Relaxed structures from a DFT study of C on Si's site at the 90° Shockley partial in Si (Fd-3m)

They can include metastable forms and reference structures, such as a clean host or a free molecule. Learned potentials proposed many of the starting structures, and made any amorphous part.

The defect in the dipole's cell (CSi575, charge -2), relaxed in r2SCAN:
576
Lattice="18.8433 -18.9121 -0.0004 21.0148 18.9121 -0.0003 0 0 15.3992" pbc="T T T"
Si 16.459 -12.994 0.04
Si 23.087 -12.986 0.044
Si 18.672 -12.201 0.036
Si 25.257 -12.144 0.04
Si 11.931 -9.864 0.028
Si 18.642 -9.84 -0.002
Si 7.475 -6.674 0.05
Si 9.705 -5.801 0.046
Si 30.723 5.769 0.035
Si 32.95 6.649 0.041
Si 26.261 9.017 0.013
Si 21.785 9.848 -0.001
Si 28.496 9.834 0.034
Si 15.159 12.189 0.029
Si 21.753 12.208 0.033
Si 17.339 13.008 0.031
Si 23.971 12.99 0.045
Si 21.01 -16.152 0.093
Si 16.556 -15.354 0.075
Si 9.697 -3.381 0.067
Si 5.071 -2.754 0.102
Si 31.805 -2.81 0.075
Si 37.983 -0.389 0.148
Si 35.362 2.751 0.083
Si 8.648 2.901 0.129
Si 30.737 3.359 0.05
Si 4.342 3.571 0.098
Si 17.243 15.359 0.076
Si 23.875 15.352 0.083
Si 19.424 16.161 0.082
Si 2.489 0.401 0.177
Si 35.741 0.402 0.185
Si 31.291 -0.531 0.312
Si 4.745 -0.395 0.251
Si 9.092 0.621 0.53
Si 11.362 0.633 1.425
Si 15.749 -0.394 1.696
Si 26.466 -3.554 1.847
Si 13.15 -3.48 1.825
Si 19.916 -3.535 1.844
Si 15.451 -2.742 1.824
Si 22.156 -2.727 1.844
Si 22.477 -0.384 1.816
Si 18.013 0.396 1.765
Si 24.765 0.391 1.789
Si 18.284 2.747 1.823
Si 24.96 2.737 1.832
Si 11.775 2.917 1.786
Si 20.522 3.548 1.839
Si 13.988 3.607 1.807
Si 14.048 5.948 1.846
Si 15.293 -9.849 1.926
Si 21.951 -9.837 1.922
Si 28.519 -9.781 1.872
Si 17.525 -9.056 1.918
Si 24.144 -9.022 1.916
Si 30.726 -6.752 1.872
Si 17.564 -6.692 1.881
Si 24.172 -6.676 1.882
Si 13.083 -5.864 1.879
Si 19.798 -5.895 1.877
Si 26.371 -5.893 1.866
Si 28.641 -2.742 1.888
Si 27.27 3.381 1.87
Si 27.348 5.784 1.92
Si 20.628 5.908 1.873
Si 16.255 6.714 1.868
Si 22.863 6.692 1.884
Si 9.685 6.813 1.864
Si 16.275 9.06 1.905
Si 22.897 9.056 1.919
Si 11.898 9.84 1.87
Si 25.133 9.83 1.932
Si 18.474 9.859 1.915
Si 17.696 -16.145 2.009
Si 19.893 -15.351 2.01
Si 13.088 -13.044 1.969
Si 19.789 -12.994 1.967
Si 15.312 -12.221 1.959
Si 21.985 -12.194 1.963
Si 10.809 -9.05 1.955
Si 10.826 -6.639 1.958
Si 6.32 -5.898 1.979
Si 32.903 -5.937 1.952
Si 32.835 -3.603 2.002
Si 6.248 -3.523 2.016
Si 8.468 -2.654 2.027
Si 34.984 -2.748 2.003
Si 31.949 2.617 1.994
Si 5.441 2.769 2.034
Si 34.164 3.497 1.997
Si 7.568 3.667 2.041
Si 7.509 6 1.97
Si 29.594 6.583 1.957
Si 29.607 8.997 1.958
Si 18.437 12.213 1.952
Si 25.108 12.204 1.964
Si 20.638 13.002 1.963
Si 20.536 15.358 2.002
Si 22.735 16.147 2.014
Si 1.419 -0.402 2.096
Si 28.943 -0.389 2.088
Si 34.64 -0.398 2.102
Si 39.027 0.407 2.084
Si 32.36 0.283 2.207
Si 5.81 0.42 2.202
Si 8.091 -0.313 2.389
Si 12.378 -0.304 3.42
Si 14.672 0.409 3.596
Si 12.027 -2.649 3.741
Si 19.086 -0.399 3.699
Si 25.981 -0.277 3.695
C 27.84 0.327 3.656
Si 21.342 0.406 3.711
Si 14.995 2.756 3.723
Si 10.773 3.767 3.737
Si 18.643 -9.839 3.847
Si 25.223 -9.819 3.844
Si 14.152 -9.076 3.845
Si 20.858 -9.036 3.841
Si 27.417 -9.039 3.801
Si 14.191 -6.687 3.808
Si 20.901 -6.671 3.806
Si 27.417 -6.721 3.788
Si 29.63 -6.035 3.794
Si 16.446 -5.91 3.798
Si 23.118 -5.85 3.801
Si 29.618 -3.735 3.764
Si 16.552 -3.544 3.756
Si 23.252 -3.48 3.769
Si 18.815 -2.752 3.759
Si 25.485 -2.652 3.755
Si 28.244 2.288 3.762
Si 21.606 2.758 3.763
Si 17.218 3.544 3.75
Si 23.868 3.536 3.77
Si 17.32 5.902 3.788
Si 23.966 5.898 3.806
Si 10.778 6.074 3.777
Si 26.226 6.649 3.818
Si 19.536 6.7 3.801
Si 12.995 6.758 3.776
Si 12.995 9.081 3.795
Si 19.567 9.059 3.836
Si 21.785 9.847 3.847
Si 15.192 9.857 3.832
Si 21.009 -16.154 3.944
Si 16.548 -15.358 3.925
Si 16.455 -12.997 3.888
Si 23.083 -12.991 3.894
Si 18.67 -12.202 3.885
Si 25.254 -12.153 3.889
Si 11.911 -9.9 3.875
Si 7.476 -6.673 3.897
Si 9.706 -5.8 3.893
Si 9.698 -3.381 3.915
Si 31.722 -2.811 3.915
Si 35.351 2.745 3.93
Si 30.625 3.207 3.88
Si 4.341 3.568 3.948
Si 30.669 5.676 3.88
Si 32.91 6.595 3.886
Si 26.256 9.033 3.852
Si 28.495 9.836 3.878
Si 15.155 12.194 3.868
Si 21.752 12.208 3.883
Si 17.335 13.011 3.879
Si 23.971 12.989 3.893
Si 17.237 15.363 3.919
Si 23.873 15.351 3.933
Si 19.417 16.162 3.931
Si 5.07 -2.754 3.953
Si 37.938 -0.393 4.007
Si 2.486 0.399 4.03
Si 35.672 0.389 4.039
Si 8.649 2.901 3.978
Si 31.103 -0.525 4.088
Si 4.744 -0.396 4.103
Si 9.096 0.622 4.379
Si 28.823 -0.434 5.142
Si 11.365 0.633 5.274
Si 15.747 -0.394 5.549
Si 28.604 -2.782 5.612
Si 22.426 -0.383 5.625
Si 18.01 0.396 5.618
Si 24.69 0.403 5.572
Si 11.776 2.917 5.636
Si 28.519 -9.785 5.722
Si 30.73 -6.768 5.718
Si 17.559 -6.696 5.728
Si 24.163 -6.684 5.728
Si 13.082 -5.864 5.727
Si 19.792 -5.898 5.723
Si 26.364 -5.911 5.709
Si 26.432 -3.574 5.678
Si 13.15 -3.48 5.674
Si 19.907 -3.539 5.687
Si 15.45 -2.742 5.674
Si 22.143 -2.729 5.683
Si 18.282 2.747 5.674
Si 24.946 2.743 5.709
Si 27.257 3.393 5.667
Si 20.519 3.548 5.691
Si 13.99 3.606 5.657
Si 27.338 5.794 5.717
Si 14.049 5.947 5.697
Si 20.627 5.908 5.723
Si 16.255 6.715 5.717
Si 22.862 6.693 5.734
Si 9.686 6.81 5.715
Si 11.901 9.827 5.723
Si 13.075 -13.05 5.814
Si 19.786 -12.996 5.816
Si 15.303 -12.228 5.805
Si 21.982 -12.197 5.812
Si 15.288 -9.855 5.774
Si 21.947 -9.841 5.771
Si 10.808 -9.051 5.799
Si 17.52 -9.061 5.766
Si 24.14 -9.029 5.763
Si 10.826 -6.64 5.804
Si 6.321 -5.898 5.827
Si 32.899 -5.933 5.789
Si 32.824 -3.592 5.827
Si 34.974 -2.75 5.847
Si 31.918 2.609 5.831
Si 34.146 3.489 5.837
Si 7.509 5.999 5.82
Si 29.588 6.58 5.79
Si 29.606 8.995 5.798
Si 16.274 9.061 5.751
Si 22.896 9.056 5.768
Si 25.133 9.831 5.779
Si 18.474 9.859 5.764
Si 18.434 12.214 5.799
Si 25.109 12.204 5.813
Si 20.636 13.002 5.811
Si 20.532 15.358 5.85
Si 17.692 -16.148 5.857
Si 19.89 -15.353 5.859
Si 6.249 -3.523 5.864
Si 8.47 -2.654 5.876
Si 1.409 -0.404 5.944
Si 39.011 0.403 5.928
Si 5.442 2.769 5.883
Si 7.569 3.666 5.891
Si 22.732 16.146 5.864
Si 34.544 -0.414 5.958
Si 32.205 0.251 6.043
Si 5.815 0.42 6.05
Si 8.094 -0.313 6.237
Si 12.377 -0.304 7.271
Si 27.976 0.322 7.285
Si 14.671 0.41 7.449
Si 25.707 -0.379 7.508
Si 27.423 -9.032 7.65
Si 27.425 -6.71 7.634
Si 29.63 -5.99 7.613
Si 16.452 -5.904 7.648
Si 23.095 -5.881 7.649
Si 29.624 -3.672 7.559
Si 16.556 -3.539 7.606
Si 23.201 -3.524 7.616
Si 18.819 -2.748 7.609
Si 25.418 -2.729 7.595
Si 12.027 -2.649 7.591
Si 19.092 -0.396 7.551
Si 21.35 0.407 7.561
Si 28.369 2.645 7.618
Si 14.994 2.757 7.575
Si 21.599 2.759 7.618
Si 17.217 3.543 7.602
Si 23.856 3.545 7.631
Si 10.774 3.767 7.587
Si 17.319 5.901 7.638
Si 10.778 6.073 7.628
Si 12.996 6.755 7.629
Si 12.996 9.077 7.649
Si 16.448 -13 7.735
Si 23.086 -12.988 7.743
Si 18.664 -12.208 7.733
Si 25.256 -12.149 7.738
Si 11.926 -9.868 7.724
Si 18.635 -9.846 7.696
Si 25.227 -9.813 7.692
Si 14.164 -9.059 7.694
Si 20.849 -9.048 7.69
Si 7.476 -6.675 7.744
Si 14.198 -6.676 7.657
Si 20.883 -6.689 7.654
Si 9.706 -5.801 7.741
Si 30.714 3.349 7.739
Si 30.709 5.765 7.733
Si 23.966 5.904 7.659
Si 26.232 6.635 7.654
Si 32.939 6.643 7.736
Si 19.536 6.7 7.652
Si 26.259 9.024 7.694
Si 19.567 9.059 7.685
Si 21.785 9.847 7.697
Si 28.496 9.833 7.723
Si 15.191 9.86 7.677
Si 15.152 12.199 7.71
Si 21.753 12.207 7.731
Si 17.334 13.011 7.728
Si 23.972 12.988 7.742
Si 21.011 -16.153 7.79
Si 16.541 -15.361 7.77
Si 9.698 -3.381 7.764
Si 31.771 -2.864 7.795
Si 5.071 -2.755 7.8
Si 37.915 -0.395 7.844
Si 35.34 2.745 7.772
Si 8.65 2.901 7.829
Si 4.343 3.57 7.796
Si 23.875 15.35 7.78
Si 17.23 15.364 7.769
Si 19.412 16.162 7.778
Si 4.748 -0.396 7.947
Si 2.494 0.4 7.869
Si 35.636 0.386 7.873
Si 31.298 -0.589 8.141
Si 9.097 0.621 8.23
Si 29.057 -0.597 9.133
Si 11.366 0.633 9.126
Si 15.75 -0.393 9.4
Si 26.435 -3.568 9.525
Si 13.152 -3.476 9.525
Si 19.904 -3.538 9.542
Si 28.649 -2.875 9.499
Si 15.453 -2.74 9.525
Si 22.139 -2.732 9.54
Si 22.411 -0.381 9.496
Si 18.014 0.397 9.47
Si 24.668 0.406 9.462
Si 18.281 2.748 9.526
Si 24.967 2.75 9.547
Si 11.776 2.917 9.487
Si 20.516 3.548 9.545
Si 13.988 3.608 9.51
Si 15.293 -9.845 9.624
Si 21.948 -9.84 9.62
Si 28.519 -9.78 9.573
Si 17.524 -9.057 9.617
Si 24.143 -9.028 9.613
Si 17.56 -6.693 9.579
Si 24.166 -6.684 9.577
Si 30.721 -6.74 9.557
Si 13.086 -5.859 9.578
Si 19.792 -5.898 9.576
Si 26.37 -5.907 9.557
Si 27.271 3.474 9.554
Si 27.336 5.849 9.593
Si 20.628 5.908 9.574
Si 14.047 5.951 9.552
Si 16.255 6.715 9.565
Si 22.863 6.696 9.588
Si 9.686 6.814 9.565
Si 16.273 9.061 9.598
Si 22.897 9.058 9.619
Si 11.895 9.849 9.565
Si 25.135 9.826 9.627
Si 18.474 9.858 9.613
Si 18.436 12.212 9.648
Si 17.694 -16.145 9.7
Si 19.891 -15.351 9.705
Si 13.088 -13.028 9.667
Si 19.787 -12.994 9.663
Si 15.315 -12.217 9.657
Si 21.984 -12.196 9.661
Si 10.814 -9.038 9.652
Si 10.829 -6.631 9.656
Si 32.911 -5.961 9.651
Si 6.322 -5.899 9.675
Si 32.849 -3.631 9.71
Si 6.249 -3.524 9.713
Si 34.985 -2.753 9.709
Si 8.47 -2.655 9.726
Si 31.95 2.649 9.701
Si 5.443 2.77 9.732
Si 34.174 3.512 9.693
Si 7.569 3.667 9.74
Si 7.509 6.001 9.67
Si 29.597 6.611 9.652
Si 29.61 9.016 9.653
Si 25.11 12.201 9.66
Si 20.638 13.001 9.659
Si 20.535 15.357 9.695
Si 22.735 16.145 9.71
Si 1.418 -0.404 9.778
Si 39.024 0.406 9.753
Si 34.613 -0.406 9.85
Si 5.814 0.421 9.898
Si 32.32 0.308 10.025
Si 8.093 -0.314 10.086
Si 12.38 -0.303 11.123
Si 28.093 0.299 11.223
Si 25.783 -0.385 11.35
Si 14.676 0.409 11.301
Si 12.029 -2.648 11.442
Si 19.09 -0.396 11.408
Si 21.347 0.407 11.429
Si 14.994 2.756 11.426
Si 10.773 3.768 11.438
Si 18.641 -9.84 11.546
Si 25.228 -9.812 11.543
Si 14.169 -9.053 11.546
Si 20.855 -9.043 11.541
Si 27.422 -9.027 11.501
Si 14.2 -6.671 11.508
Si 20.89 -6.684 11.505
Si 27.426 -6.705 11.489
Si 29.641 -6.011 11.487
Si 16.454 -5.902 11.499
Si 23.104 -5.877 11.5
Si 29.649 -3.705 11.462
Si 16.557 -3.538 11.458
Si 23.215 -3.52 11.467
Si 18.819 -2.748 11.464
Si 25.439 -2.728 11.452
Si 28.405 2.648 11.465
Si 21.609 2.759 11.467
Si 17.215 3.545 11.453
Si 23.872 3.542 11.478
Si 17.319 5.904 11.488
Si 23.97 5.904 11.51
Si 10.777 6.076 11.478
Si 19.537 6.7 11.503
Si 26.229 6.661 11.526
Si 12.99 6.771 11.478
Si 12.988 9.099 11.5
Si 19.568 9.059 11.535
Si 15.195 9.848 11.53
Si 21.786 9.849 11.548
Si 21.01 -16.152 11.639
Si 16.56 -15.35 11.621
Si 16.46 -12.991 11.587
Si 23.085 -12.987 11.593
Si 18.674 -12.201 11.583
Si 25.256 -12.148 11.589
Si 11.931 -9.859 11.576
Si 7.477 -6.668 11.597
Si 9.707 -5.797 11.593
Si 9.699 -3.378 11.615
Si 5.071 -2.756 11.65
Si 35.365 2.758 11.627
Si 30.74 3.371 11.605
Si 4.342 3.57 11.645
Si 30.721 5.783 11.588
Si 32.951 6.655 11.59
Si 26.257 9.041 11.555
Si 28.496 9.844 11.579
Si 15.162 12.179 11.571
Si 21.753 12.208 11.581
Si 17.34 13.005 11.579
Si 23.974 12.983 11.593
Si 23.875 15.347 11.63
Si 17.246 15.356 11.622
Si 19.426 16.16 11.627
Si 31.789 -2.865 11.657
Si 37.98 -0.39 11.686
Si 2.489 0.401 11.715
Si 35.739 0.408 11.722
Si 8.649 2.902 11.678
Si 4.745 -0.396 11.795
Si 31.357 -0.587 12.06
Si 9.094 0.622 12.079
Si 11.363 0.633 12.974
Si 29.114 -0.575 13.155
Si 15.754 -0.393 13.255
Si 22.454 -0.382 13.342
Si 18.021 0.396 13.328
Si 24.73 0.394 13.315
Si 11.775 2.917 13.336
Si 28.519 -9.776 13.425
Si 17.565 -6.689 13.429
Si 24.173 -6.677 13.43
Si 30.718 -6.726 13.443
Si 13.086 -5.858 13.429
Si 19.798 -5.895 13.426
Si 26.376 -5.895 13.413
Si 26.45 -3.555 13.391
Si 13.153 -3.476 13.376
Si 19.914 -3.535 13.392
Si 28.667 -2.859 13.383
Si 15.454 -2.74 13.377
Si 22.153 -2.729 13.392
Si 18.283 2.748 13.374
Si 24.985 2.741 13.392
Si 20.519 3.548 13.392
Si 27.289 3.453 13.408
Si 13.987 3.609 13.356
Si 27.345 5.834 13.445
Si 20.629 5.908 13.425
Si 14.047 5.952 13.395
Si 16.255 6.715 13.418
Si 22.865 6.695 13.437
Si 9.685 6.817 13.415
Si 11.893 9.86 13.431
Si 13.1 -13.021 13.519
Si 19.79 -12.992 13.515
Si 15.323 -12.211 13.508
Si 21.986 -12.193 13.512
Si 15.298 -9.84 13.475
Si 21.951 -9.837 13.471
Si 17.529 -9.053 13.467
Si 10.815 -9.037 13.504
Si 24.146 -9.023 13.465
Si 10.829 -6.631 13.507
Si 32.917 -5.965 13.501
Si 6.321 -5.899 13.529
Si 34.19 3.522 13.545
Si 7.509 6.002 13.52
Si 29.601 6.613 13.507
Si 29.611 9.018 13.504
Si 16.274 9.06 13.454
Si 22.897 9.058 13.47
Si 25.136 9.825 13.49
Si 18.475 9.858 13.464
Si 18.438 12.212 13.501
Si 25.11 12.2 13.518
Si 20.639 13.002 13.511
Si 20.538 15.358 13.55
Si 17.7 -16.143 13.555
Si 19.895 -15.349 13.557
Si 32.864 -3.642 13.566
Si 6.248 -3.523 13.565
Si 34.999 -2.754 13.553
Si 8.469 -2.654 13.576
Si 1.429 -0.402 13.636
Si 39.042 0.41 13.616
Si 31.982 2.647 13.554
Si 5.441 2.77 13.582
Si 7.568 3.668 13.59
Si 22.738 16.146 13.561
Si 34.706 -0.397 13.662
Si 5.809 0.421 13.748
Si 8.09 -0.313 13.936
Si 32.467 0.326 13.865
Si 12.375 -0.304 14.971
Si 14.668 0.41 15.147
Si 25.842 -0.371 15.229
Si 27.429 -6.696 15.344
Si 16.456 -5.901 15.35
Si 16.561 -3.537 15.308
Si 23.229 -3.513 15.321
Si 18.826 -2.747 15.313
Si 25.45 -2.709 15.317
Si 12.026 -2.649 15.292
Si 19.116 -0.397 15.26
Si 28.188 0.272 15.28
Si 21.387 0.402 15.282
Si 28.412 2.632 15.327
Si 14.994 2.757 15.273
Si 21.611 2.756 15.312
Si 17.217 3.545 15.301
Si 23.868 3.538 15.314
Si 10.772 3.767 15.286
Si 17.319 5.903 15.338
Si 10.777 6.074 15.327
Si 12.994 6.76 15.325
Si 12.994 9.083 15.347
Si 25.23 -9.808 15.395
Si 14.169 -9.055 15.397
Si 20.856 -9.041 15.392
Si 27.424 -9.02 15.352
Si 14.201 -6.672 15.359
Si 20.893 -6.681 15.356
Si 29.628 -5.952 15.365
Si 23.107 -5.871 15.352
Si 29.652 -3.624 15.369
Si 23.972 5.898 15.357
Si 26.239 6.624 15.388
Si 19.536 6.701 15.351
Si 19.567 9.06 15.386
Si 15.193 9.854 15.385
